Relaxed structures from a DFT study of gaseous ScCl2; name: scandium dichloride

They can include metastable forms and fragments. An ion may have rearranged or come apart. Learned potentials proposed many of the starting structures.

The cation of ScCl2 (2 Cl and 1 Sc atoms, charge +1, singlet), relaxed in ωB97X-D3(BJ):
3
pbc="F F F"
Sc 0.175 0.033 -0.737
Cl 1.723 -0.062 0.797
Cl -1.898 0.028 -0.06

The anion of ScCl2 (2 Cl and 1 Sc atoms, charge -1, singlet), relaxed in ωB97X-D3(BJ):
3
pbc="F F F"
Sc 0.003 -0.003 -0.014
Cl 2.299 -0.056 0.578
Cl -2.303 0.059 -0.564
